Relaxed structures: P63/mmc AuSn(10-10) on R-3m B6O(10-11)

2 cells of AuSn(10-10) on 2 of B6O(10-11), with [0001] along [1-210]; the film is strained by +0.8% and −3.8% in the plane and +1.4% along its normal. The learned potential PET-MAD placed the film on the substrate, for up to three pairs of terminations. DFT then relaxed up to 6 Å on each side of the interface, with the rest of the substrate held and the rest of the film rigid, and the same atoms of each slab alone.

The interface (16 Au, 96 B, 16 O and 16 Sn atoms), relaxed in r2SCAN+rVV10:
144
Lattice="-2.8132 4.5773 0 -7.4477 -4.5773 0 0 0 44.8" pbc="T T F"
O -9.608 0.4 6.601
O -4.478 0.4 6.601
B -7.518 -1.468 6.913
B -2.387 -1.468 6.913
B -6.569 2.268 6.906
B -1.438 2.268 6.906
B -7.421 -3.157 7.319
B -8.981 -0.62 7.318
B -3.85 -0.62 7.318
B -5.104 1.421 7.319
B -6.461 -1.87 8.204
B -4.801 -1.899 8.216
B -7.401 -0.343 8.205
B -2.271 -0.343 8.205
B -6.676 1.151 8.216
B -1.545 1.151 8.216
B -4.144 2.707 8.204
B -2.483 2.679 8.216
B -7.471 -3.1 9.09
B -8.954 -0.689 9.09
B -3.823 -0.689 9.09
B -5.154 1.477 9.09
B -3.848 -2.364 9.646
B -7.457 -1.43 9.609
B -2.327 -1.43 9.609
B -1.53 2.213 9.646
O -9.581 0.417 9.857
O -4.45 0.417 9.857
O -6.816 -1.036 10.899
O -1.685 -1.036 10.899
B -6.129 -3.767 11.134
B -4.589 -2.821 11.093
B -3.811 0.811 11.134
B -2.272 1.757 11.093
B -6.107 -2.096 11.667
B -7.442 0.076 11.667
B -2.311 0.076 11.667
B -3.789 2.481 11.667
B -4.589 -1.776 12.534
B -6.47 1.285 12.534
B -1.34 1.285 12.534
B -2.272 2.801 12.534
B -7.1 -3.319 12.553
B -8.981 -0.258 12.553
B -3.85 -0.258 12.553
B -4.782 1.258 12.553
B -6.129 -2.11 13.421
B -7.463 0.062 13.421
B -2.333 0.062 13.421
B -3.811 2.468 13.421
B -6.168 -3.791 13.995
B -4.628 -2.845 13.953
B -3.85 0.787 13.995
B -2.311 1.733 13.953
O -6.754 -0.998 14.189
O -1.624 -0.998 14.189
O -4.003 -2.46 15.249
O -1.685 2.117 15.249
B -6.906 -4.245 15.443
B -4.589 0.333 15.443
B -6.129 -0.613 15.484
B -0.998 -0.613 15.484
B -4.628 -1.348 16.017
B -6.107 1.057 16.017
B -0.976 1.057 16.017
B -2.311 3.229 16.017
B -6.906 -3.2 16.884
B -6.168 -1.682 16.904
B -7.1 -0.166 16.904
B -1.969 -0.166 16.904
B -8.788 -0.139 16.884
B -3.657 -0.139 16.884
B -4.589 1.377 16.884
B -3.85 2.895 16.904
B -4.65 -1.362 17.771
B -6.129 1.044 17.771
B -0.998 1.044 17.771
B -2.333 3.215 17.771
B -6.945 -4.269 18.303
B -6.168 -0.638 18.345
B -1.037 -0.638 18.345
B -4.628 0.309 18.303
O -3.941 -2.422 18.539
O -1.624 2.155 18.539
O -6.326 -3.88 19.595
O -3.996 0.686 19.595
B -8.443 -2.04 19.832
B -3.318 -2.04 19.834
B -6.908 -1.098 19.794
B -1.778 -1.09 19.794
B -4.633 1.796 20.344
B -6.955 -2.778 20.386
B -8.432 -0.364 20.355
B -3.289 -0.374 20.38
B -5.982 -1.574 21.249
B -6.918 -0.045 21.216
B -6.175 1.467 21.236
B -3.653 3 21.211
B -1.968 2.99 21.224
B -4.281 -1.598 21.267
B -1.764 -0.051 21.264
B -1.042 1.475 21.271
B -3.296 -0.362 22.148
B -8.471 -0.315 22.117
B -4.627 1.75 22.076
B -6.958 -2.823 22.18
B -6.976 -1.107 22.629
B -8.49 -2.001 22.668
B -6.091 2.531 22.665
B -4.566 3.405 22.663
O -4.034 0.671 22.838
O -6.307 -3.876 22.875
Sn -5.848 -0.065 24.239
Sn -2.813 2.894 24.267
Au -3.975 -2.2 24.71
Au -9.165 0.501 25.781
Au -7.771 -1.792 25.884
Au -3.838 0.59 25.859
Sn -1.409 0.339 26.92
Sn -5.18 -1.801 27.098
Sn -4.506 2.021 28.064
Sn -8.186 -0.421 28.281
Au -1.958 1.833 29.338
Au -5.62 -0.412 29.441
Au -6.936 1.912 29.557
Au -3.261 4.192 29.584
Sn -6.762 -2.682 30.762
Sn -3.038 -0.394 30.762
Sn -6.307 0.749 32.019
Sn -2.583 3.038 32.019
Au -7.464 -1.54 33.292
Au -8.87 0.749 33.292
Au -3.74 0.748 33.292
Au -5.147 3.038 33.292
Sn -4.899 -1.537 34.478
Sn -1.175 0.752 34.478
Sn -8.159 -0.391 35.866
Sn -4.435 1.898 35.866
Au -5.596 -0.387 37.018
Au -6.996 1.89 37.006
Au -1.872 1.902 37.018
Au -3.272 4.179 37.006
Sn -6.749 -2.683 38.19
Sn -3.025 -0.395 38.19

The strained slab of P63/mmc AuSn(10-10) alone (16 Au and 16 Sn atoms), relaxed in r2SCAN+rVV10:
32
Lattice="-2.8132 4.5773 0 -7.4477 -4.5773 0 0 0 26.88" pbc="T T F"
Sn -6.361 0.7 6.646
Sn -2.636 2.986 6.647
Au -7.516 -1.594 7.822
Au -8.93 0.704 7.817
Au -3.793 0.694 7.821
Au -5.205 2.993 7.818
Sn -4.954 -1.59 8.962
Sn -1.23 0.699 8.963
Sn -8.218 -0.439 10.341
Sn -4.493 1.849 10.341
Au -5.648 -0.446 11.541
Au -1.924 1.843 11.541
Au -7.062 1.856 11.54
Au -3.339 4.144 11.541
Sn -6.811 -2.727 12.803
Sn -3.088 -0.438 12.803
Sn -6.357 0.705 14.061
Sn -2.633 2.994 14.061
Au -7.513 -1.585 15.333
Au -8.92 0.704 15.333
Au -3.79 0.704 15.333
Au -5.196 2.993 15.333
Sn -4.949 -1.582 16.52
Sn -1.225 0.707 16.52
Sn -8.209 -0.436 17.907
Sn -4.485 1.853 17.907
Au -7.045 1.846 19.048
Au -3.322 4.134 19.048
Au -5.646 -0.431 19.06
Au -1.922 1.857 19.06
Sn -6.799 -2.728 20.232
Sn -3.075 -0.439 20.232
